Relaxed structures: R-3 La4Ti3O12(10-14) on F-43m BeTe(100)

1 cell of La4Ti3O12(10-14) on 4 of BeTe(100), with [1-210] along [001]; the film is strained by +4.5% and +1.7% in the plane and −1.9% along its normal. The learned potential PET-MAD placed the film on the substrate, for up to three pairs of terminations. DFT then relaxed up to 6 Å on each side of the interface, with the rest of the substrate held and the rest of the film rigid, and the same atoms of each slab alone.

The interface (28 Be, 20 La, 60 O, 28 Te and 15 Ti atoms), relaxed in r2SCAN+rVV10:
151
Lattice="3.9915 3.9915 0 -7.983 7.983 0 0 0 51.84" pbc="T T F"
Te -1.991 3.789 6.702
Te 1.998 4.192 6.705
Te -5.982 7.781 6.702
Te -1.994 8.183 6.705
Be -1.915 5.987 6.948
Be -5.907 9.978 6.948
Be 0.003 0.01 8.167
Be -3.988 4.002 8.167
Be 0.004 3.984 8.17
Be -3.988 7.975 8.17
Te 0.015 1.995 9.626
Te -3.977 5.987 9.626
Te -0.015 5.99 9.617
Te -4.006 9.981 9.617
Be -1.996 1.996 11.023
Be 1.996 1.996 11.023
Be -5.987 5.987 11.023
Be -1.996 5.987 11.023
Te -1.996 3.991 12.434
Te 1.996 3.991 12.434
Te -5.987 7.983 12.434
Te -1.996 7.983 12.434
Be 0 0 13.845
Be -3.991 3.991 13.845
Be 0 3.991 13.845
Be -3.991 7.983 13.845
Te 0 1.996 15.257
Te -3.991 5.987 15.257
Te 0 5.987 15.257
Te -3.991 9.979 15.257
Be -1.996 1.996 16.668
Be 1.996 1.996 16.668
Be -5.987 5.987 16.668
Be -1.996 5.987 16.668
Te -1.996 3.991 18.079
Te 1.996 3.991 18.079
Te -5.987 7.983 18.079
Te -1.996 7.983 18.079
Be -4.006 4.035 19.514
Be 0.006 4.054 19.464
Be -3.986 7.917 19.497
Be -3.994 11.945 19.47
Te 0.018 2.025 20.776
Te -0.066 6.054 20.912
Te -3.943 9.898 20.871
Te -4.027 5.984 21.033
Be -1.972 2.116 22.148
Be -5.978 9.847 22.157
Be -2.01 6.037 22.466
Be -2.088 9.92 22.475
Te 2.169 3.989 23.213
Te -2.011 3.983 23.79
Te -6.145 8.003 23.812
Te -2.046 7.974 24.101
Be 0.343 4.307 24.591
Be -4.217 7.411 25.039
O 0.323 5.601 25.551
O 0.503 3.158 25.718
La -0.627 1.147 25.874
O -4.379 6.726 26.39
Ti -0.395 4.367 26.803
La 0.311 7.566 26.894
O -1.433 2.848 27.433
O -2.012 5.529 27.351
O -6.842 8.864 27.409
O 2.921 3.31 27.807
Ti -3.192 7.053 27.769
O 0.52 5.076 28.179
La -2.591 10.525 28.152
O -1.659 8.111 28.28
O -4.196 8.699 28.394
Ti -5.915 9.847 28.629
O -4.006 6.173 29.144
O -3.196 3.596 29.433
La 2.663 5.18 29.394
O 0.61 2.653 29.569
La -1.17 4.937 29.788
O -6.524 8.104 29.919
Ti -0.569 8.423 30.245
O -4.826 10.473 30.384
La -4.014 7.891 30.877
O -2.253 9.6 30.861
O -1.477 7.001 31.038
O 0.961 5.109 31.157
Ti -3.358 11.166 31.411
O -1.293 3.394 31.659
O -3.673 5.254 31.703
O -0.467 0.753 31.959
La 1.211 2.591 31.972
O -5.856 7.955 32.465
Ti 1.823 5.981 32.559
O -4.097 10.172 32.932
La -1.559 5.38 33.165
O -3.24 7.623 33.247
O 0.403 6.837 33.373
La -1.278 9.081 33.452
O 1.264 4.289 33.688
Ti -4.66 8.48 34.058
O -0.972 2.522 34.156
La -4.046 11.865 34.642
O 1.621 1.736 34.666
O -3.155 5.217 34.917
O -5.535 7.075 34.96
Ti 0.522 3.295 35.205
O -1.405 7.498 35.454
O -3.785 9.358 35.498
O -0.579 4.857 35.754
La 1.099 6.694 35.767
O 2.015 4.075 36.26
Ti -2.281 6.093 36.354
O -0.217 2.301 36.727
O -7.343 7.735 37.041
La -1.671 9.484 36.96
O -3.701 6.949 37.168
La -5.382 9.193 37.246
O -2.839 4.401 37.482
Ti 3.211 4.601 37.852
O -1.084 6.625 37.95
La -0.167 3.994 38.436
O 1.51 5.84 38.46
O -3.267 9.321 38.712
O 2.336 3.196 38.754
Ti 0.41 7.399 39
O -5.508 7.61 39.248
O 0.094 1.487 39.292
O -4.634 4.952 39.52
La -2.987 6.743 39.494
O -2.029 4 40.026
Ti -2.413 10.225 40.152
O -0.274 6.394 40.525
La -5.986 9.74 40.808
O 0.558 3.865 40.948
La 2.283 5.57 40.897
O -3.807 11.036 40.996
O -2.825 8.422 41.114
Ti -0.967 4.802 41.866
O -5.191 6.471 41.895
O -2.605 5.912 42.012
La -0.381 8.164 42.183
O -1.888 3.341 42.621
Ti -3.623 7.669 42.568
O 0.239 1.395 42.712
O -4.885 9.001 42.816
O 0.015 5.633 43.113
La -3.202 10.816 43.41
O -2.36 8.31 43.681
O 2.469 3.427 43.94
Ti 1.266 1.968 44.205
La 2.118 5.627 44.348
O -6.506 8.359 44.961
O -0.083 2.704 45.139

The strained slab of R-3 La4Ti3O12(10-14) alone (20 La, 60 O and 15 Ti atoms), relaxed in r2SCAN+rVV10:
95
Lattice="3.9915 3.9915 0 -7.983 7.983 0 0 0 33.6" pbc="T T F"
O 0.006 3.521 6.856
O 0.665 6.219 7.195
La -1.002 1.7 7.572
Ti -0.337 4.855 8.04
O -4.657 6.307 8.369
O -1.878 5.985 8.538
La -3.755 3.924 8.758
O 0.872 1.061 8.98
O -1.384 3.382 9.073
Ti -3.339 7.08 9.338
O 2.853 3.255 9.41
O 0.682 5.144 9.556
La -2.716 10.535 9.794
O -4.346 8.629 9.905
O -1.729 8.227 10.149
Ti -6.046 9.859 10.209
O -3.656 6.103 10.807
La 2.667 5.113 11.03
O -3.212 3.51 11.082
O 0.537 2.724 11.19
La -1.056 4.828 11.24
O -6.598 8.164 11.495
Ti -0.601 8.361 11.892
O -4.839 10.509 11.958
La -3.963 7.827 12.494
O -2.256 9.644 12.486
O 0.968 5.091 12.737
O -1.461 6.973 12.723
Ti -3.375 11.18 13.017
O -1.31 3.408 13.265
O -3.691 5.268 13.309
O -0.484 0.767 13.566
La 1.193 2.605 13.578
O -5.873 7.969 14.071
Ti 1.805 5.996 14.165
O -4.114 10.186 14.538
La -1.576 5.395 14.771
O -3.257 7.637 14.853
O 0.385 6.851 14.979
La -1.296 9.095 15.058
O 1.247 4.303 15.294
Ti -4.677 8.494 15.664
O -0.99 2.536 15.762
La -4.064 11.879 16.248
O 1.604 1.75 16.271
O -3.172 5.231 16.523
O -5.552 7.09 16.566
Ti 0.505 3.309 16.811
O -1.422 7.512 17.06
O -3.803 9.372 17.104
O -0.596 4.871 17.36
La 1.081 6.708 17.372
O 1.998 4.089 17.866
Ti -2.298 6.108 17.96
O -0.235 2.315 18.333
O -7.361 7.749 18.647
La -1.688 9.498 18.566
O -3.718 6.963 18.773
La -5.399 9.207 18.852
O -2.857 4.415 19.088
Ti 3.194 4.615 19.458
O -1.102 6.639 19.556
La -0.184 4.008 20.042
O 1.492 5.854 20.066
O -3.284 9.335 20.318
O 2.319 3.21 20.36
Ti 0.393 7.413 20.606
O 0.077 1.501 20.898
O -5.526 7.624 20.854
O -4.651 4.966 21.126
La -3.004 6.757 21.1
O -2.046 4.014 21.632
Ti -2.431 10.239 21.758
O -0.291 6.408 22.131
La -6.003 9.754 22.414
La 2.266 5.585 22.503
O 0.541 3.879 22.553
O -3.825 11.05 22.602
O -2.843 8.436 22.72
Ti -0.984 4.816 23.472
O -5.209 6.486 23.501
O -2.623 5.926 23.618
La -0.398 8.178 23.789
O -1.906 3.355 24.227
Ti -3.641 7.683 24.174
O 0.221 1.409 24.318
O -4.903 9.015 24.422
O -0.002 5.648 24.718
La -3.22 10.83 25.016
O -2.378 8.324 25.287
O 2.452 3.442 25.546
Ti 1.248 1.982 25.811
La 2.101 5.641 25.954
O -6.523 8.373 26.567
O -0.1 2.719 26.745

The interface (28 Be, 20 La, 60 O, 28 Te and 15 Ti atoms), relaxed in r2SCAN+rVV10:
151
Lattice="3.9915 3.9915 0 -7.983 7.983 0 0 0 51.84" pbc="T T F"
Te -1.991 3.789 6.638
Te 1.998 4.192 6.64
Te -5.982 7.781 6.638
Te -1.994 8.183 6.64
Be -1.915 5.987 6.883
Be -5.907 9.978 6.883
Be 0.003 0.01 8.103
Be -3.988 4.002 8.103
Be 0.004 3.984 8.105
Be -3.988 7.975 8.105
Te 0.015 1.995 9.561
Te -3.977 5.987 9.561
Te -0.015 5.99 9.552
Te -4.006 9.981 9.552
Be -1.996 1.996 10.958
Be 1.996 1.996 10.958
Be -5.987 5.987 10.958
Be -1.996 5.987 10.958
Te -1.996 3.991 12.37
Te 1.996 3.991 12.37
Te -5.987 7.983 12.37
Te -1.996 7.983 12.37
Be 0 0 13.781
Be -3.991 3.991 13.781
Be 0 3.991 13.781
Be -3.991 7.983 13.781
Te 0 1.996 15.192
Te -3.991 5.987 15.192
Te 0 5.987 15.192
Te -3.991 9.979 15.192
Be -1.996 1.996 16.603
Be 1.996 1.996 16.603
Be -5.987 5.987 16.603
Be -1.996 5.987 16.603
Te -1.996 3.991 18.014
Te 1.996 3.991 18.014
Te -5.987 7.983 18.014
Te -1.996 7.983 18.014
Be 0.01 0.014 19.427
Be -0.007 4.007 19.431
Be -4.004 7.972 19.405
Be 0.012 7.965 19.42
Te -0.002 2.022 20.849
Te -3.996 5.971 20.793
Te -3.964 9.967 20.797
Te -0.02 5.991 20.87
Be -1.976 9.832 22.217
Be -5.934 9.998 22.197
Be -2.004 2.016 22.271
Be -2.062 6.075 22.265
Te -5.943 7.902 23.437
Te -2.233 4.091 23.632
Te 2.153 3.995 23.745
Te -1.965 7.952 23.832
Be -0.081 3.87 24.495
Be -4.073 8.039 24.974
O -0.311 3.258 25.838
La 1.058 1.38 26
O -4.411 8.268 26.413
Ti -1.785 4.116 26.728
O -2.984 5.626 26.856
O -1.886 9.767 26.977
La -1.155 7.418 27.299
O -0.075 0.377 27.614
O -2.746 2.914 27.579
Ti -4.551 6.677 27.751
O 1.649 2.498 28.007
O -0.764 4.799 28.062
La -3.903 9.899 28.379
O -2.836 7.685 28.816
O -5.564 7.939 28.776
Ti 0.712 1.239 29.11
La 1.315 4.681 29.35
O -4.61 5.487 29.277
O -0.762 2.2 29.704
O -0.398 6.893 29.708
La -2.389 4.391 29.925
O -3.95 11.641 30.12
Ti -1.755 7.806 30.477
O 1.846 1.919 30.606
O -3.45 9.148 31.037
La -5.116 7.185 31.064
O -0.207 4.561 31.29
O -2.655 6.452 31.357
Ti -4.591 10.654 31.626
O -2.526 2.882 31.874
O -0.915 8.733 31.918
La -0.022 2.079 32.187
O 2.291 4.232 32.175
O -7.089 7.443 32.68
Ti 0.59 5.469 32.774
O -5.33 9.66 33.147
La -2.792 4.868 33.38
O -4.473 7.111 33.462
O -0.83 6.325 33.588
La -2.511 8.569 33.667
O 0.031 3.777 33.903
Ti -5.893 7.968 34.273
O 1.786 6.001 34.371
O 0.389 1.224 34.88
La 2.704 3.37 34.857
O -4.388 4.705 35.133
O -2.776 10.555 35.175
Ti -0.711 2.783 35.42
O -2.638 6.986 35.669
O -5.018 8.845 35.713
O -1.812 4.344 35.969
La -0.134 6.182 35.981
O 0.782 3.563 36.475
Ti -3.514 5.581 36.569
O -1.45 1.789 36.942
La -2.904 8.972 37.175
O -4.585 11.214 37.256
O -4.934 6.437 37.383
La -6.615 8.681 37.461
O -0.081 7.88 37.697
Ti 1.978 4.088 38.067
O -2.317 6.113 38.165
La -1.4 3.482 38.651
O 0.277 5.327 38.675
O -4.5 8.809 38.927
O 1.103 2.684 38.969
Ti -0.823 6.886 39.215
O 2.853 4.966 39.507
O -6.741 7.098 39.463
La -4.294 6.396 39.821
O -1.934 8.456 39.815
O -3.271 3.6 40.242
Ti -3.622 9.699 40.362
O -1.497 5.915 40.703
La 0.802 1.203 40.853
O -0.71 3.366 41.09
O -5.043 10.546 41.118
Ti -2.212 4.333 41.689
La 1.072 4.933 41.73
O -4.154 8.143 41.734
O -3.836 5.528 42.031
O -2.478 10.222 42.036
La -1.678 7.717 42.41
O -0.673 0.781 42.774
O -3.083 3.165 42.961
O 1.236 2.979 43.16
O -1.29 5.204 43.178
Ti -4.855 6.833 43.262
La -4.438 10.25 43.345
O -6.071 8.38 43.962
Ti 0.298 1.704 44.056
O -3.266 7.117 44.146
O -5.095 5.272 44.269
La -2.808 4.721 44.656
O -0.728 2.398 45.23

The strained slab of R-3 La4Ti3O12(10-14) alone (20 La, 60 O and 15 Ti atoms), relaxed in r2SCAN+rVV10:
95
Lattice="3.9915 3.9915 0 -7.983 7.983 0 0 0 33.6" pbc="T T F"
O -0.47 3.265 6.978
La 1.126 1.705 7.406
O -2.649 5.669 7.98
O -4.633 8.4 7.993
Ti -1.591 4.122 8.142
O -1.747 9.703 8.234
O 0.009 0.493 8.827
La -1.051 7.412 8.774
Ti -4.568 6.865 8.996
O -2.687 3.018 9.059
O 1.707 2.536 9.41
O -0.595 4.765 9.494
La -3.725 9.972 9.703
O -2.938 7.628 10.16
O -5.8 7.702 10.204
Ti 0.743 1.23 10.479
O -4.623 5.358 10.625
La 1.392 4.707 10.83
O -0.687 2.24 11.081
O -0.44 6.821 11.12
La -2.354 4.423 11.28
O -4.203 11.67 11.395
Ti -1.725 7.85 11.827
O -6.133 9.758 11.991
O -3.391 9.233 12.339
La -5.037 7.147 12.402
O -0.206 4.552 12.691
O -2.663 6.499 12.743
Ti -4.576 10.653 12.986
O -2.511 2.881 13.235
O -0.9 8.732 13.279
La -0.007 2.078 13.548
O 2.306 4.231 13.535
O -7.074 7.441 14.041
Ti 0.605 5.468 14.135
O -5.315 9.659 14.508
La -2.777 4.867 14.741
O -4.458 7.11 14.822
O -0.815 6.324 14.949
La -2.497 8.568 15.027
O 0.046 3.776 15.263
Ti -5.878 7.967 15.633
O 1.801 6 15.731
O 0.403 1.223 16.241
La 2.718 3.369 16.217
O -4.373 4.704 16.493
O -2.762 10.554 16.535
Ti -0.696 2.782 16.781
O -2.623 6.984 17.029
O -5.003 8.844 17.073
O -1.797 4.343 17.329
La -0.119 6.181 17.342
O 0.797 3.562 17.835
Ti -3.499 5.58 17.929
O -1.435 1.788 18.302
La -2.889 8.97 18.535
O -4.57 11.213 18.617
O -4.919 6.436 18.743
La -6.6 8.68 18.822
O -0.066 7.879 19.058
Ti 1.993 4.087 19.428
O -2.302 6.112 19.526
La -1.385 3.48 20.012
O 0.291 5.326 20.035
O 1.118 2.683 20.33
O -4.485 8.807 20.287
Ti -0.808 6.885 20.575
O -6.726 7.096 20.824
O 2.868 4.965 20.868
La -4.279 6.395 21.181
O -1.919 8.455 21.175
O -3.256 3.599 21.603
Ti -3.607 9.697 21.722
O -1.482 5.914 22.063
La 0.816 1.202 22.214
O -0.695 3.365 22.45
O -5.028 10.544 22.479
Ti -2.197 4.331 23.049
La 1.087 4.931 23.09
O -4.139 8.142 23.095
O -3.822 5.526 23.391
O -2.463 10.221 23.397
La -1.663 7.716 23.77
O -0.658 0.78 24.134
O -3.068 3.164 24.322
O 1.25 2.978 24.52
O -1.275 5.203 24.538
Ti -4.84 6.832 24.622
La -4.423 10.248 24.705
O -6.056 8.379 25.323
Ti 0.313 1.703 25.416
O -3.252 7.116 25.507
O -5.081 5.271 25.629
La -2.793 4.72 26.016
O -0.713 2.397 26.59

The interface (28 Be, 20 La, 60 O, 28 Te and 15 Ti atoms), relaxed in r2SCAN+rVV10:
151
Lattice="3.9915 3.9915 0 -7.983 7.983 0 0 0 56" pbc="T T F"
Te -1.99 3.984 7.568
Te -5.982 7.976 7.568
Be -3.439 3.992 9.326
Be -0.546 3.994 9.333
Be -7.43 7.983 9.326
Be -4.538 7.985 9.333
Te 0 1.996 10.578
Te -3.992 5.988 10.578
Te 0.002 5.991 10.581
Te -3.99 9.982 10.581
Be 1.996 2.022 12.003
Be -1.996 6.014 12.003
Be 1.996 5.963 12.004
Be -1.995 9.955 12.004
Te -1.996 3.991 13.406
Te 1.996 3.991 13.406
Te -5.987 7.983 13.406
Te -1.996 7.983 13.406
Be 0 0 14.817
Be -3.991 3.991 14.817
Be 0 3.991 14.817
Be -3.991 7.983 14.817
Te 0 1.996 16.228
Te -3.991 5.987 16.228
Te 0 5.987 16.228
Te -3.991 9.979 16.228
Be -1.996 1.996 17.64
Be 1.996 1.996 17.64
Be -5.987 5.987 17.64
Be -1.996 5.987 17.64
Te -1.996 3.991 19.051
Te 1.996 3.991 19.051
Te -5.987 7.983 19.051
Te -1.996 7.983 19.051
Be 0 0 20.462
Be -3.991 3.991 20.462
Be 0 3.991 20.462
Be -3.991 7.983 20.462
Te -3.966 9.973 21.847
Te -0.021 2.011 21.852
Te -3.977 5.982 21.882
Te -0.01 5.988 21.877
Be 2.01 2.04 23.173
Be -2.016 2.089 23.284
Be -1.98 5.95 23.333
Be -1.992 9.904 23.275
Te -6.012 8.024 24.543
Te 1.997 4.011 24.668
Te -2.119 4.002 24.774
Te -1.947 7.954 24.78
Be 0.049 0.523 25.814
Be -0.087 3.576 25.796
Be -4.037 7.573 25.758
Be -0.569 7.982 27.016
Te -0.002 2.044 27.569
Te -4.387 6.266 27.557
O -0.531 6.98 28.083
La 2.463 3.554 29.405
Ti -1.015 7.114 29.85
O -3.293 11.172 29.894
O -5.149 9.282 30.056
O -2.434 8.244 30.266
O -1.691 5.671 30.657
La -4.122 6.414 30.745
O 0.761 3.369 30.914
O -3.824 3.831 31.05
Ti -3.599 9.719 31
O -1.402 1.436 31.095
La -6.843 8.864 31.741
O -4.667 11.042 32.048
La -1.502 3.687 32.092
O -6.024 6.33 32.157
Ti 1.714 4.301 32.349
O -4.317 8.428 32.47
O 0.195 5.261 32.905
O -3.406 5.99 32.95
La -1.213 7.388 33.226
O 1.006 2.701 33.401
O 2.783 4.988 33.829
Ti -4.81 6.853 33.777
O -6.55 8.126 34.317
La -4.203 10.207 34.324
O -3.326 3.595 34.596
O -1.712 9.443 34.643
Ti 0.325 1.724 34.889
O -1.602 5.926 35.137
O -3.982 7.786 35.181
O -0.776 3.285 35.438
La 0.902 5.123 35.45
O 1.818 2.504 35.943
Ti -2.478 4.522 36.037
O -0.414 0.73 36.41
La -1.868 7.912 36.643
O -3.549 10.155 36.725
O -3.898 5.378 36.851
La -5.579 7.621 36.93
O 0.955 6.821 37.166
Ti 3.014 3.029 37.536
O -1.281 5.054 37.634
La -0.364 2.422 38.12
O 1.312 4.268 38.144
O -3.464 7.749 38.395
O -5.844 9.607 38.438
Ti 0.213 5.827 38.683
O -5.705 6.038 38.932
O 3.889 3.906 38.976
La -3.202 5.235 39.245
O -0.888 7.388 39.232
O -2.285 2.616 39.738
Ti -2.59 8.625 39.832
O -0.526 4.833 40.205
La -5.971 8.024 40.438
O 0.331 2.284 40.519
O -4.009 9.481 40.646
La 2.292 3.742 40.724
O -3.148 6.933 40.96
Ti -1.089 3.141 41.33
O -1.393 9.157 41.428
O -2.791 4.38 41.938
La -0.476 6.526 41.914
O 2.027 5.728 42.232
O -7.567 7.861 42.19
Ti -3.89 5.939 42.478
O -5.817 10.142 42.726
O -0.215 4.018 42.77
O -5.001 7.508 43.078
La -3.37 9.441 43.084
O -2.347 6.644 43.505
Ti -6.689 8.751 43.625
O -4.565 4.967 43.965
La 1.726 4.247 44.116
O -0.128 1.615 44.381
O 0.214 6.41 44.353
La -1.995 3.985 44.993
Ti -1.288 7.377 44.952
O -3.23 11.187 44.997
O -2.912 8.572 45.294
O -5.545 9.275 45.299
La -4.745 6.77 45.673
O 0.251 3.825 46.037
O -2.159 6.209 46.224
O -1.832 2.032 46.422
O -0.366 8.248 46.441
Ti -3.931 9.877 46.525
La 0.478 1.319 46.608
O 2.836 3.441 47.225
Ti 1.222 4.748 47.319
O -2.342 10.161 47.409
O -4.171 8.316 47.532
La -1.884 7.765 47.919
O 0.196 5.442 48.493
